Relaxed structures: Fm-3m Cu(100) on I-42m Cu2HgGeS4(001)

5 cells of Cu(100) on 1 of Cu2HgGeS4(001), with [031] along [100]; the film is strained by −2.7% and −2.7% in the plane and +3.3% along its normal. The learned potential PET-MAD placed the film on the substrate, for up to three pairs of terminations. DFT then relaxed up to 6 Å on each side of the interface, with the rest of the substrate held and the rest of the film rigid, and the same atoms of each slab alone.

The interface (Cu45Ge5Hg5S20), relaxed in r2SCAN+rVV10:
75
Lattice="5.4911 0 0 0 5.4911 0 0 0 50.4" pbc="T T F"
Cu 0.001 2.759 6.71
S 3.838 1.435 6.841
S 1.667 4.066 6.841
Hg 5.489 0 8.177
Ge 2.746 2.746 8.305
S 1.494 1.497 9.698
S 4.003 3.991 9.699
Cu 0.002 2.743 10.885
Cu 2.748 5.487 10.873
S 4.255 1.236 12.075
S 1.236 4.255 12.075
Ge 0 0 13.489
Hg 2.746 2.746 13.489
S 1.236 1.236 14.904
S 4.255 4.255 14.904
Cu 2.746 0 16.099
Cu 0 2.746 16.099
S 3.981 1.51 17.294
S 1.51 3.981 17.294
Hg 0 0 18.709
Ge 2.746 2.746 18.709
S 1.51 1.51 20.124
S 3.981 3.981 20.124
Cu 2.746 0 21.319
Cu 0 2.746 21.319
S 4.255 1.236 22.514
S 1.236 4.255 22.514
Ge 0 0 23.929
Hg 2.746 2.746 23.929
S 1.236 1.236 25.344
S 4.255 4.255 25.344
Cu 0.027 2.765 26.51
Cu 2.724 5.464 26.534
S 3.987 1.523 27.646
S 1.458 4.015 27.755
Ge 2.76 2.754 29.085
Hg 5.39 0.087 29.192
S 1.777 1.279 30.509
S 3.968 3.964 30.607
Cu 0.045 2.483 31.141
Cu 1.756 1.872 32.822
Cu 2.865 5.17 32.803
Cu 5.042 0.775 32.926
Cu 3.95 2.988 32.888
Cu 0.678 4.102 32.943
Cu 1.23 0.235 34.691
Cu 3.392 1.336 34.666
Cu 0.117 2.432 34.7
Cu 2.318 3.527 34.679
Cu 4.495 4.638 34.709
Cu 5.055 0.787 36.527
Cu 1.762 1.888 36.53
Cu 3.958 2.976 36.53
Cu 0.666 4.084 36.533
Cu 2.86 5.181 36.537
Cu 1.213 0.238 38.373
Cu 3.409 1.336 38.373
Cu 0.115 2.434 38.373
Cu 2.311 3.532 38.373
Cu 4.508 4.63 38.373
Cu 5.057 0.788 40.19
Cu 1.762 1.886 40.19
Cu 3.959 2.984 40.19
Cu 0.664 4.082 40.19
Cu 2.861 5.181 40.19
Cu 1.212 0.237 42.021
Cu 3.408 1.335 42.021
Cu 0.113 2.434 42.021
Cu 2.31 3.532 42.021
Cu 4.506 4.63 42.021
Cu 5.055 0.786 43.804
Cu 1.76 1.885 43.804
Cu 3.956 2.983 43.804
Cu 0.662 4.081 43.804
Cu 2.858 5.179 43.804

The strained slab of Fm-3m Cu(100) alone (Cu35), relaxed in r2SCAN+rVV10:
35
Lattice="5.4911 0 0 0 5.4911 0 0 0 24" pbc="T T F"
Cu 5.059 0.789 6.506
Cu 1.764 1.887 6.506
Cu 3.961 2.985 6.506
Cu 0.666 4.083 6.506
Cu 2.863 5.181 6.506
Cu 1.216 0.24 8.306
Cu 3.412 1.338 8.306
Cu 0.117 2.436 8.306
Cu 2.314 3.534 8.306
Cu 4.51 4.633 8.306
Cu 5.059 0.789 10.153
Cu 1.765 1.887 10.153
Cu 3.961 2.985 10.153
Cu 0.666 4.083 10.153
Cu 2.863 5.182 10.153
Cu 1.216 0.239 11.999
Cu 3.412 1.338 11.999
Cu 0.117 2.436 11.999
Cu 2.314 3.534 11.999
Cu 4.51 4.632 11.999
Cu 5.06 0.79 13.816
Cu 1.765 1.888 13.816
Cu 3.962 2.986 13.816
Cu 0.667 4.084 13.816
Cu 2.863 5.183 13.816
Cu 1.214 0.239 15.647
Cu 3.411 1.337 15.647
Cu 0.116 2.436 15.647
Cu 2.312 3.534 15.647
Cu 4.509 4.632 15.647
Cu 5.058 0.788 17.43
Cu 1.763 1.887 17.43
Cu 3.959 2.985 17.43
Cu 0.665 4.083 17.43
Cu 2.861 5.181 17.43
